Relaxed surfaces of Ag3SBr (Cmcm)

Miller indices refer to the conventional cell with roughly a = 10.0 Å, b = 9.8 Å, c = 9.9 Å. A slab's termination, or an adsorbate's site, needn't be the most stable one. Unless it was free, the lattice is the bulk crystal's, which may come from another functional.

A (001) slab (24 Ag, 8 Br and 8 S atoms), relaxed in r2SCAN with the first 20 atoms held:
40
Lattice="6.7879 0 0 -0.0421 6.7878 0 0 0 31.9827" pbc="T T F"
Br 3.423 3.444 12.091
Ag 6.34 3.374 12.091
Ag 3.335 6.361 12.091
Br 6.677 6.719 12.091
Ag 1.988 2.001 14.073
S 3.394 0 14.537
Ag 5.617 1.164 14.537
S -0.021 3.394 14.537
Ag 1.129 5.624 14.537
Ag 4.758 4.787 15
Br 0.069 0.069 16.982
Ag 3.411 0.427 16.982
Br 3.323 3.344 16.982
Ag 0.406 3.413 16.982
Ag 4.758 4.787 18.965
S 3.394 0 19.428
Ag 5.617 1.164 19.428
S -0.021 3.394 19.428
Ag 1.129 5.624 19.428
Ag 1.988 2.001 19.891
Br 3.438 3.459 6.549
Br 0.237 0.238 7.202
Ag 3.208 1.264 7.866
Ag 1.244 3.216 7.866
Ag 4.594 4.622 8.957
Ag 5.467 0.714 9.444
Ag 0.68 5.472 9.444
S 6.419 3.11 9.666
S 3.07 6.438 9.666
Ag 1.802 1.813 10.543
Br 3.544 3.566 21.644
Br 0.038 0.038 21.826
Ag 6.683 3.471 21.924
Ag 3.43 6.704 21.924
Ag 1.957 1.969 23.512
Ag 5.059 1.708 23.818
Ag 1.677 5.069 23.818
Ag 5.165 5.197 24.067
S 3.37 0.016 24.415
S -0.005 3.371 24.415
